Relaxed structures from a DFT study of Si on Hf's site next to interstitial O in HfO2 (Pca21)

They can include metastable forms and reference structures, such as a clean host or a free molecule. Learned potentials proposed many of the starting structures, and made any amorphous part.

A periodic cell (Hf47O97Si, charge -2), relaxed in DD-r2SCAN (21.2% exact exchange):
145
Lattice="-5.2256 -10.0338 5.043 -5.2256 5.0169 -10.086 5.2256 -5.0169 -10.086" pbc="T T T"
Hf -0.168 -1.168 -17.64
O -1.353 -4.841 -16.437
O -1.435 0.176 -16.363
O -0.696 -2.168 -15.827
Hf -2.44 -6.172 -15.147
Hf 0.173 -3.867 -15.136
Hf -2.453 -1.185 -15.122
O -3.875 -5.212 -13.904
O -1.226 -4.824 -13.916
O -3.804 -0.161 -13.866
O -1.197 0.194 -13.831
O -4.526 -2.815 -13.456
O -1.904 -2.188 -13.386
O -4.533 -7.877 -13.3
O -1.993 -7.12 -13.289
O 0.685 -2.87 -13.293
Hf -2.78 -3.882 -12.706
Hf -2.764 -8.844 -12.597
Hf -5.407 -6.184 -12.623
Hf -0.216 -6.198 -12.57
Hf 2.437 -3.847 -12.581
Hf -0.224 -1.2 -12.554
Hf -2.775 1.145 -12.548
O -1.397 -9.864 -11.367
O -1.429 -4.834 -11.409
O -4.014 -10.233 -11.329
O -4.027 -5.265 -11.313
O 1.215 -5.217 -11.327
O 3.851 -4.764 -11.313
O -4.083 -0.219 -11.321
O -1.476 0.126 -11.293
O -3.325 -2.874 -11.077
O -6.104 -2.282 -11.095
O -3.302 -7.89 -10.778
O -5.948 -7.219 -10.835
O -0.743 -7.176 -10.761
O 1.929 -2.838 -10.804
O -0.766 -2.2 -10.777
O -3.351 2.193 -10.83
Hf -5.04 -3.774 -10.194
Hf -2.442 -11.185 -10.061
Hf -5.05 -8.864 -10.08
Hf 0.19 -8.861 -10.139
Hf 2.809 -6.196 -10.096
Hf 0.18 -3.841 -10.094
Hf -2.43 -6.153 -10.049
Hf -2.644 -1.33 -9.972
Hf -5.043 1.172 -10.035
O -4.493 -2.179 -9.139
O -0.987 -5.033 -9
O -6.288 -4.851 -8.862
O -6.421 0.147 -8.87
O -3.832 -10.207 -8.8
O -1.201 -9.843 -8.849
O 1.509 -5.205 -8.805
O -3.537 -4.774 -8.75
O 4.042 -4.814 -8.798
O -3.713 0.013 -8.777
O -1.196 -0.005 -8.779
O -1.917 -12.188 -8.253
O 0.7 -7.897 -8.305
O -4.499 -7.773 -8.348
O -7.165 -7.198 -8.282
O -1.948 -7.18 -8.253
O 3.325 -7.189 -8.267
O 0.704 -2.866 -8.279
O -1.972 -2.502 -8.257
O -7.039 -2.223 -8.275
O -4.509 2.194 -8.208
Hf -0.159 -11.192 -7.576
Hf -2.807 -8.85 -7.554
Hf 2.482 -8.899 -7.606
Hf -0.141 -6.213 -7.624
Hf -7.999 -3.827 -7.554
Si -2.779 -3.8 -7.603
Hf 2.462 -3.846 -7.563
Hf -5.441 -6.21 -7.489
Hf -5.252 -1.331 -7.5
Hf -0.142 -1.212 -7.503
Hf -2.719 1.196 -7.486
O -4.07 -3.049 -6.902
O -1.727 -4.67 -6.607
O -4.054 -10.25 -6.287
O 1.222 -10.197 -6.332
O -1.409 -9.823 -6.332
O -9.232 -5.165 -6.264
O 1.121 -5.161 -6.307
O -6.671 -4.856 -6.337
O -1.36 0.183 -6.268
O -4.131 -5.424 -6.189
O -3.937 -0.261 -6.235
O 1.901 -7.85 -5.819
O -6.008 -7.281 -5.78
O -0.746 -7.104 -5.816
O -8.54 -2.831 -5.771
O 1.899 -2.82 -5.772
O -0.677 -12.148 -5.74
O -3.357 -7.942 -5.739
O -0.74 -2.159 -5.709
O -3.309 2.149 -5.693
O -5.932 -2.14 -5.605
Hf 0.139 -8.819 -5.095
Hf -2.525 -6.162 -5.139
Hf 0.162 -13.852 -5.017
Hf -2.444 -11.178 -5.044
Hf -5.113 -8.94 -4.993
Hf -7.682 -6.17 -5.031
Hf -4.94 -3.843 -5.046
Hf 0.185 -3.801 -5.025
Hf -2.419 -1.189 -4.882
O -3.096 -3.065 -4.684
O -1.214 -4.847 -3.928
O -3.801 -10.233 -3.757
O -1.21 -9.826 -3.809
O -9.04 -5.194 -3.761
O -6.445 -4.833 -3.826
O -1.2 0.191 -3.76
O -3.869 -5.314 -3.742
O -3.861 -0.214 -3.731
O -1.954 -7.183 -3.366
O -1.909 -12.2 -3.265
O -7.115 -7.206 -3.264
O -4.581 -7.935 -3.191
O 0.67 -2.851 -3.238
O -4.739 -2.997 -2.911
O -1.912 -1.982 -2.9
Hf -0.212 -6.17 -2.604
Hf -2.839 -3.778 -2.618
Hf -2.763 -8.812 -2.519
Hf -5.386 -6.171 -2.535
Hf -0.116 -1.155 -2.44
O -1.407 -4.802 -1.352
O -1.422 -9.885 -1.297
O -3.986 -5.237 -1.258
O -4.013 -10.248 -1.246
O -3.341 -7.875 -0.693
O -5.95 -7.187 -0.704
O -3.279 -2.882 -0.651
O -0.622 -2.099 -0.594
Hf -2.404 -6.154 -0.053
Hf -2.414 -11.203 0.005
Hf -5.052 -8.862 -0.003
O -3.808 -5.241 1.243
O -3.777 -10.208 1.276
O -4.527 -7.872 1.825

A periodic cell (Hf47O97Si, charge +1, net moment 1 μB), relaxed in r2SCAN:
145
Lattice="-5.2462 -10.0603 5.0588 -5.2462 5.0301 -10.1176 5.2462 -5.0301 -10.1176" pbc="T T T"
Hf -0.165 -1.155 -17.716
O -1.519 -4.906 -16.414
O -1.404 0.18 -16.437
O -0.726 -2.2 -15.919
Hf -2.455 -1.183 -15.165
Hf -2.437 -6.275 -15.122
Hf 0.16 -3.846 -15.144
O -3.843 -5.213 -13.996
O -1.193 -4.851 -13.89
O -3.836 -0.197 -13.902
O -1.209 0.187 -13.91
O -4.519 -7.866 -13.393
O 0.741 -2.822 -13.358
O -1.906 -2.177 -13.362
O -1.907 -7.209 -13.337
O -4.549 -2.864 -13.342
Hf -5.415 -6.2 -12.656
Hf -2.792 -3.863 -12.671
Hf -2.79 -8.911 -12.609
Hf -0.141 -6.208 -12.618
Hf 2.466 -3.835 -12.624
Hf -0.175 -1.155 -12.625
Hf -2.799 1.174 -12.639
O -4.027 -10.27 -11.369
O -4.021 -5.229 -11.422
O 1.23 -5.186 -11.388
O -1.403 -4.824 -11.384
O 3.853 -4.811 -11.376
O -4.04 -0.193 -11.367
O -1.436 0.198 -11.372
O -1.415 -9.871 -11.261
O -3.337 -7.89 -10.832
O -5.946 -7.206 -10.843
O -0.694 -7.185 -10.821
O -3.32 -2.873 -10.837
O 1.923 -2.873 -10.804
O -5.948 -2.175 -10.839
O -0.699 -2.157 -10.82
O -3.323 2.17 -10.826
Hf -5.076 -8.901 -10.125
Hf -2.446 -6.2 -10.139
Hf 2.796 -6.194 -10.119
Hf -5.068 -3.861 -10.136
Hf 0.154 -3.859 -10.119
Hf -2.47 -1.172 -10.113
Hf -5.076 1.171 -10.097
Hf -2.402 -11.253 -10.02
Hf 0.204 -8.883 -10.044
O -3.842 -5.233 -8.868
O 1.409 -5.199 -8.858
O -1.228 -4.826 -8.854
O 4.04 -4.812 -8.856
O -3.801 -10.212 -8.838
O -6.442 -4.848 -8.832
O -3.802 -0.188 -8.828
O -6.354 0.153 -8.82
O -1.222 0.192 -8.837
O -1.061 -9.91 -8.63
O -4.571 -7.891 -8.302
O 0.721 -7.793 -8.31
O -7.172 -7.192 -8.29
O -1.934 -7.197 -8.326
O 3.339 -7.19 -8.324
O -4.565 -2.866 -8.317
O 0.717 -2.852 -8.309
O -7.248 -2.187 -8.294
O -1.928 -2.182 -8.302
O -4.525 2.188 -8.29
O -1.897 -12.072 -8.068
Hf -2.843 -8.821 -7.567
Hf 2.451 -8.842 -7.554
Hf -5.406 -6.213 -7.577
Hf -0.18 -6.172 -7.595
Hf -2.809 -3.866 -7.599
Hf 2.458 -3.879 -7.583
Hf -5.424 -1.19 -7.563
Hf -0.198 -1.205 -7.597
Hf -2.805 1.182 -7.566
Hf -7.939 -3.93 -7.549
Si -0.594 -10.98 -7.215
O 0.838 -10.153 -6.558
O -4.097 -10.234 -6.291
O -1.571 -9.912 -6.269
O -9.266 -5.216 -6.315
O -4.028 -5.221 -6.324
O 1.215 -5.236 -6.318
O -6.641 -4.854 -6.281
O -1.416 -4.815 -6.316
O -4.082 -0.165 -6.306
O -1.427 0.157 -6.323
O -0.685 -12.12 -5.862
O -3.353 -7.873 -5.762
O -5.955 -7.189 -5.757
O -0.744 -7.204 -5.804
O -8.578 -2.854 -5.804
O -3.338 -2.852 -5.788
O 1.929 -2.881 -5.763
O -5.954 -2.208 -5.764
O -0.7 -2.161 -5.754
O 1.893 -7.918 -5.715
O -3.3 2.171 -5.697
Hf 0.17 -13.869 -5.089
Hf -2.459 -6.181 -5.052
Hf 0.169 -3.857 -5.051
Hf -2.558 -11.257 -4.975
Hf -5.112 -8.876 -5.031
Hf 0.123 -8.856 -5.047
Hf -7.715 -6.224 -5.021
Hf -5.063 -3.875 -5.029
Hf -2.478 -1.19 -5.036
O -3.86 -10.23 -3.764
O -1.235 -9.867 -3.775
O -9.094 -5.196 -3.794
O -3.84 -5.224 -3.788
O -1.214 -4.836 -3.787
O -3.822 -0.175 -3.777
O -1.211 0.238 -3.79
O -6.462 -4.833 -3.733
O -4.527 -2.846 -3.271
O -1.909 -12.246 -3.248
O -4.551 -7.892 -3.203
O -7.176 -7.199 -3.231
O -1.922 -7.195 -3.244
O 0.701 -2.858 -3.238
O -1.913 -2.151 -3.242
Hf -2.784 -8.869 -2.507
Hf -5.421 -6.211 -2.484
Hf -0.167 -6.196 -2.518
Hf -2.799 -3.852 -2.513
Hf -0.164 -1.173 -2.518
O -4.019 -10.305 -1.284
O -4.043 -5.226 -1.275
O -1.406 -4.819 -1.251
O -1.408 -9.871 -1.245
O -3.35 -2.805 -0.776
O -3.355 -7.911 -0.671
O -5.975 -7.262 -0.711
O -0.695 -2.156 -0.711
Hf -5.093 -8.991 -0.107
Hf -2.444 -11.257 0.006
Hf -2.44 -6.192 0.004
O -3.574 -4.926 1.104
O -3.831 -10.239 1.265
O -4.811 -6.814 1.709
O -4.66 -8.125 1.9

A periodic cell (Hf47O97Si), relaxed in r2SCAN:
145
Lattice="-5.2462 -10.0603 5.0588 -5.2462 5.0301 -10.1176 5.2462 -5.0301 -10.1176" pbc="T T T"
Hf -0.161 -1.147 -17.72
O -1.501 -4.895 -16.409
O -1.406 0.187 -16.44
O -0.725 -2.196 -15.922
Hf -2.452 -1.17 -15.163
Hf -2.442 -6.267 -15.137
Hf 0.16 -3.845 -15.148
O -3.846 -5.214 -13.996
O -1.198 -4.846 -13.891
O -3.832 -0.201 -13.898
O -1.201 0.186 -13.911
O -4.523 -7.868 -13.397
O 0.737 -2.826 -13.358
O -1.905 -2.172 -13.358
O -1.916 -7.2 -13.339
O -4.555 -2.867 -13.335
Hf -5.415 -6.199 -12.668
Hf -2.796 -3.86 -12.675
Hf -2.792 -8.907 -12.616
Hf -0.141 -6.209 -12.624
Hf 2.477 -3.83 -12.638
Hf -0.168 -1.157 -12.629
Hf -2.801 1.172 -12.635
O -4.033 -10.258 -11.371
O -4.024 -5.225 -11.424
O 1.224 -5.174 -11.391
O -1.406 -4.816 -11.386
O 3.851 -4.821 -11.385
O -4.043 -0.198 -11.362
O -1.429 0.195 -11.374
O -1.421 -9.866 -11.278
O -5.944 -7.207 -10.852
O -3.336 -7.884 -10.835
O -0.698 -7.174 -10.825
O -3.32 -2.87 -10.837
O 1.934 -2.869 -10.808
O -5.959 -2.177 -10.832
O -0.692 -2.153 -10.822
O -3.319 2.161 -10.821
Hf -5.071 -8.894 -10.124
Hf -2.447 -6.194 -10.143
Hf 2.793 -6.191 -10.125
Hf -5.074 -3.858 -10.139
Hf 0.16 -3.853 -10.121
Hf -2.463 -1.173 -10.11
Hf -5.079 1.166 -10.093
Hf -2.379 -11.254 -10.013
Hf 0.203 -8.871 -10.046
O -3.846 -5.233 -8.871
O 1.413 -5.19 -8.861
O -1.229 -4.82 -8.857
O 4.044 -4.803 -8.863
O -3.792 -10.215 -8.84
O -6.453 -4.853 -8.848
O -3.785 -0.186 -8.824
O -6.327 0.143 -8.804
O -1.21 0.193 -8.839
O -1.051 -9.92 -8.668
O -4.561 -7.894 -8.298
O 0.712 -7.771 -8.302
O -7.166 -7.207 -8.3
O -1.934 -7.195 -8.331
O 3.34 -7.175 -8.328
O -4.549 -2.869 -8.324
O 0.715 -2.85 -8.305
O -7.189 -2.203 -8.287
O -1.921 -2.18 -8.302
O -4.527 2.188 -8.285
O -1.866 -12.105 -8.098
Hf -2.816 -8.837 -7.574
Hf -5.413 -6.212 -7.585
Hf -0.182 -6.162 -7.593
Hf -7.983 -3.92 -7.575
Hf -2.806 -3.865 -7.601
Hf 2.46 -3.868 -7.589
Hf -5.405 -1.197 -7.558
Hf -0.188 -1.192 -7.587
Hf -2.796 1.187 -7.562
Hf 2.461 -8.823 -7.538
Si -0.515 -11.053 -7.291
O 0.882 -10.121 -6.549
O -4.081 -10.239 -6.297
O -1.526 -9.946 -6.32
O -9.267 -5.241 -6.309
O -4.025 -5.234 -6.329
O 1.213 -5.229 -6.317
O -6.644 -4.857 -6.294
O -1.42 -4.815 -6.31
O -4.072 -0.162 -6.303
O -1.428 0.16 -6.322
O -0.663 -12.132 -5.866
O -3.333 -7.892 -5.761
O -5.949 -7.195 -5.763
O -0.746 -7.205 -5.809
O -8.562 -2.87 -5.792
O -3.344 -2.858 -5.8
O 1.925 -2.879 -5.764
O -5.946 -2.196 -5.751
O -0.701 -2.169 -5.759
O 1.894 -7.896 -5.7
O -3.298 2.174 -5.694
Hf 0.175 -13.874 -5.106
Hf 0.123 -8.864 -5.067
Hf -2.46 -6.188 -5.051
Hf -2.53 -11.246 -5.007
Hf -5.101 -8.879 -5.037
Hf -7.713 -6.217 -5.034
Hf -5.068 -3.878 -5.041
Hf 0.164 -3.859 -5.044
Hf -2.476 -1.188 -5.038
O -3.849 -10.237 -3.769
O -1.235 -9.864 -3.795
O -9.089 -5.201 -3.793
O -3.845 -5.227 -3.793
O -1.214 -4.851 -3.783
O -3.832 -0.181 -3.778
O -1.243 0.181 -3.807
O -6.466 -4.831 -3.744
O -1.909 -12.238 -3.255
O -4.538 -2.853 -3.28
O -1.913 -2.184 -3.253
O -4.551 -7.888 -3.214
O -7.175 -7.197 -3.236
O -1.928 -7.201 -3.246
O 0.694 -2.879 -3.225
Hf -2.794 -8.87 -2.504
Hf -5.424 -6.205 -2.492
Hf -0.18 -6.207 -2.503
Hf -2.805 -3.862 -2.506
Hf -0.173 -1.181 -2.527
O -4.028 -10.286 -1.271
O -1.407 -9.875 -1.261
O -4.061 -5.227 -1.273
O -1.425 -4.83 -1.233
O -3.366 -2.772 -0.812
O -3.349 -7.914 -0.665
O -5.97 -7.255 -0.72
O -0.701 -2.165 -0.709
Hf -5.098 -8.956 -0.053
Hf -2.447 -11.254 -0.004
Hf -2.47 -6.197 0.062
O -3.519 -4.803 1.057
O -3.841 -10.304 1.266
O -4.582 -6.792 1.824
O -4.657 -8.217 1.915

A periodic cell (Hf47O97Si, charge -2), relaxed in r2SCAN:
145
Lattice="-5.2462 -10.0603 5.0588 -5.2462 5.0301 -10.1176 5.2462 -5.0301 -10.1176" pbc="T T T"
Hf -0.168 -1.172 -17.695
O -1.361 -4.851 -16.488
O -1.445 0.177 -16.411
O -0.697 -2.174 -15.874
Hf -2.449 -6.188 -15.197
Hf 0.175 -3.878 -15.186
Hf -2.463 -1.19 -15.17
O -1.226 -4.835 -13.958
O -3.887 -5.229 -13.947
O -3.814 -0.163 -13.906
O -1.196 0.198 -13.87
O -4.546 -2.821 -13.498
O -1.914 -2.194 -13.427
O -4.553 -7.897 -13.341
O -2.001 -7.141 -13.332
O 0.686 -2.877 -13.334
Hf -5.43 -6.2 -12.665
Hf -2.791 -3.893 -12.749
Hf -2.776 -8.866 -12.639
Hf -0.218 -6.212 -12.61
Hf 2.445 -3.855 -12.621
Hf -0.225 -1.203 -12.595
Hf -2.785 1.147 -12.588
O -4.034 -10.262 -11.361
O -1.406 -9.889 -11.402
O 1.215 -5.233 -11.358
O -1.44 -4.847 -11.443
O -4.105 -0.222 -11.355
O -4.047 -5.283 -11.348
O 3.861 -4.775 -11.345
O -1.49 0.125 -11.324
O -3.334 -2.884 -11.111
O -6.127 -2.288 -11.133
O -5.97 -7.239 -10.869
O -3.362 2.198 -10.863
O -3.312 -7.912 -10.811
O -0.745 -7.196 -10.795
O 1.938 -2.844 -10.837
O -0.768 -2.208 -10.812
Hf 0.191 -8.884 -10.174
Hf -5.061 -3.786 -10.23
Hf -2.451 -11.214 -10.094
Hf -5.069 -8.888 -10.113
Hf -2.44 -6.169 -10.082
Hf 2.821 -6.212 -10.128
Hf 0.182 -3.849 -10.127
Hf -5.063 1.174 -10.068
Hf -2.653 -1.335 -10.005
O -4.514 -2.185 -9.17
O -0.984 -5.048 -9.028
O -1.201 -9.867 -8.876
O -6.307 -4.862 -8.889
O -6.443 0.148 -8.898
O -3.841 -10.236 -8.824
O 1.522 -5.221 -8.828
O -3.546 -4.789 -8.783
O 4.063 -4.825 -8.822
O -3.723 0.013 -8.804
O -1.195 -0.004 -8.805
O -4.518 -7.792 -8.374
O -1.926 -12.221 -8.279
O 0.703 -7.918 -8.333
O -7.195 -7.218 -8.307
O -1.957 -7.2 -8.279
O 3.337 -7.21 -8.292
O 0.706 -2.874 -8.305
O -1.98 -2.505 -8.285
O -7.069 -2.228 -8.3
O -4.529 2.199 -8.232
Hf -0.16 -11.221 -7.602
Hf -2.818 -8.872 -7.579
Hf 2.493 -8.924 -7.634
Hf -0.138 -6.232 -7.647
Hf 2.473 -3.856 -7.587
Hf -8.032 -3.835 -7.579
Si -2.791 -3.809 -7.629
Hf -5.465 -6.228 -7.516
Hf -5.274 -1.338 -7.524
Hf -0.141 -1.215 -7.527
Hf -2.728 1.202 -7.51
O -4.092 -3.059 -6.927
O -1.736 -4.683 -6.626
O 1.224 -10.225 -6.352
O -1.418 -9.848 -6.35
O -6.704 -4.869 -6.357
O -4.076 -10.278 -6.303
O -9.274 -5.18 -6.28
O 1.121 -5.175 -6.323
O -3.956 -0.265 -6.253
O -1.369 0.187 -6.285
O -4.152 -5.442 -6.209
O -0.678 -12.18 -5.757
O -3.368 -7.962 -5.756
O 1.91 -7.87 -5.839
O -6.031 -7.302 -5.797
O -0.748 -7.125 -5.833
O -8.573 -2.837 -5.788
O 1.909 -2.826 -5.789
O -0.744 -2.166 -5.729
O -3.32 2.156 -5.709
O -5.957 -2.148 -5.623
Hf -2.535 -6.178 -5.16
Hf -2.453 -11.206 -5.062
Hf 0.141 -8.842 -5.114
Hf -4.957 -3.853 -5.064
Hf 0.161 -13.887 -5.034
Hf -5.133 -8.963 -5.01
Hf -7.714 -6.185 -5.05
Hf 0.188 -3.809 -5.041
Hf -2.427 -1.187 -4.897
O -3.11 -3.068 -4.702
O -1.217 -4.856 -3.941
O -3.809 -10.26 -3.765
O -1.21 -9.849 -3.819
O -3.881 -5.33 -3.754
O -9.071 -5.211 -3.77
O -6.466 -4.843 -3.838
O -1.2 0.192 -3.768
O -3.872 -0.215 -3.738
O -1.965 -7.2 -3.377
O -1.918 -12.233 -3.276
O -7.145 -7.225 -3.274
O -4.601 -7.954 -3.201
O 0.672 -2.857 -3.247
O -4.756 -3.001 -2.919
O -1.918 -1.99 -2.909
Hf -0.213 -6.185 -2.616
Hf -2.851 -3.787 -2.627
Hf -2.774 -8.833 -2.529
Hf -5.408 -6.186 -2.547
Hf -0.116 -1.158 -2.449
O -1.417 -4.812 -1.357
O -1.433 -9.91 -1.3
O -4.004 -5.252 -1.262
O -4.033 -10.276 -1.247
O -3.352 -7.895 -0.694
O -5.971 -7.205 -0.706
O -3.292 -2.888 -0.653
O -0.624 -2.107 -0.595
Hf -2.413 -6.168 -0.058
Hf -2.423 -11.232 0.004
Hf -5.071 -8.884 -0.006
O -3.819 -5.258 1.247
O -3.787 -10.236 1.282
O -4.548 -7.892 1.831
